Relaxed crystal structures

VOF2 (P4mm), relaxed in r2SCAN+rVV10:
{"group": "P4mm", "cell": {"a": 3.802, "c": 3.773}, "sites": [["V", "1a", 0, 0, 0.087], ["O", "1a", 0, 0, 0.5119], ["F", "2c", 0.5, 0, 0.0061]]}

NaV2O2F5 (I4/mmm), relaxed in r2SCAN+rVV10:
{"group": "I4/mmm", "cell": {"a": 3.854, "c": 15.462}, "sites": [["Na", "2b", 0, 0, 0.5], ["V", "4e", 0, 0, 0.1382], ["O", "4e", 0, 0, 0.2394], ["F", "2a", 0, 0, 0], ["F", "8g", 0, 0.5, 0.11]]}

Pb2VO3F2 (I4mm), relaxed in r2SCAN+rVV10:
{"group": "I4mm", "cell": {"a": 3.827, "c": 16.167}, "sites": [["Pb", "2a", 0, 0, 0.695], ["Pb", "2a", 0, 0, 0.4004], ["V", "2a", 0, 0, 0.0288], ["O", "2a", 0, 0, 0.13], ["O", "4b", 0, 0.5, -0.0071], ["F", "4b", 0, 0.5, 0.2786]]}

VCl2F2 (I4/mmm), relaxed in r2SCAN+rVV10:
{"group": "I4/mmm", "cell": {"a": 3.829, "c": 13.613}, "sites": [["V", "2a", 0, 0, 0], ["F", "4c", 0, 0.5, 0], ["Cl", "4e", 0, 0, 0.1608]]}

VOF2·H2O (Cm), relaxed in r2SCAN+rVV10:
{"group": "Cm", "cell": {"a": 10.747, "b": 3.833, "c": 3.814, "beta": 105.34}, "sites": [["V", "2a", 0.0396, 0, 0.0355], ["O", "2a", 0.1944, 0, 0.1406], ["O", "2a", -0.1701, 0, -0.1199], ["F", "2a", 0.0137, 0, 0.5158], ["F", "2a", 0.508, 0, 0.0128], ["H", "4b", -0.2092, 0.1996, -0.0305]]}

VOF2·H2O (Pc), relaxed in r2SCAN+rVV10:
{"group": "Pc", "cell": {"a": 5.755, "b": 4.983, "c": 5.246, "beta": 116.7}, "sites": [["V", "2a", 0, 0.2301, 0], ["O", "2a", 0.2891, 0.1192, 0.1652], ["O", "2a", 0.5827, 0.3556, 0.7705], ["H", "2a", 0.4726, 0.1949, 0.7192], ["H", "2a", 0.5434, 0.4481, 0.5917], ["F", "2a", 0.029, 0.4358, 0.7011], ["F", "2a", 0.8549, 0.0651, 0.23]]}

VClF3 (Aea2), relaxed in r2SCAN+rVV10:
{"group": "Aea2", "cell": {"a": 5.279, "b": 5.279, "c": 11.412}, "sites": [["V", "4a", 0, 0, 0], ["Cl", "4a", 0, 0, 0.1901], ["F", "4a", 0, 0, -0.1521], ["F", "8b", 0.1881, 0.3118, -0.0044]]}

NeVOF2 (P4mm), relaxed in r2SCAN+rVV10:
{"group": "P4mm", "cell": {"a": 3.84, "c": 3.818}, "sites": [["V", "1a", 0, 0, 0.085], ["O", "1a", 0, 0, 0.5041], ["F", "2c", 0.5, 0, 0.0072], ["Ne", "1b", 0.5, 0.5, 0.5173]]}

NeVOF2 (P4mm), relaxed in r2SCAN:
{"group": "P4mm", "cell": {"a": 3.85, "c": 3.863}, "sites": [["V", "1a", 0, 0, 0.085], ["O", "1a", 0, 0, 0.498], ["F", "2c", 0.5, 0, 0.0058], ["Ne", "1b", 0.5, 0.5, 0.5167]]}

VKrF4 (P4/mbm), relaxed in r2SCAN+rVV10:
{"group": "P4/mbm", "cell": {"a": 5.303, "c": 7.399}, "sites": [["V", "2a", 0, 0, 0], ["Kr", "2c", 0, 0.5, 0.5], ["F", "4e", 0, 0, 0.2331], ["F", "4g", 0.1919, 0.6919, 0]]}

AgV2O2F5 (I4/mmm), relaxed in r2SCAN+rVV10:
{"group": "I4/mmm", "cell": {"a": 3.872, "c": 15.681}, "sites": [["Ag", "2b", 0, 0, 0.5], ["V", "4e", 0, 0, 0.1395], ["O", "4e", 0, 0, 0.2391], ["F", "2a", 0, 0, 0], ["F", "8g", 0, 0.5, 0.1141]]}
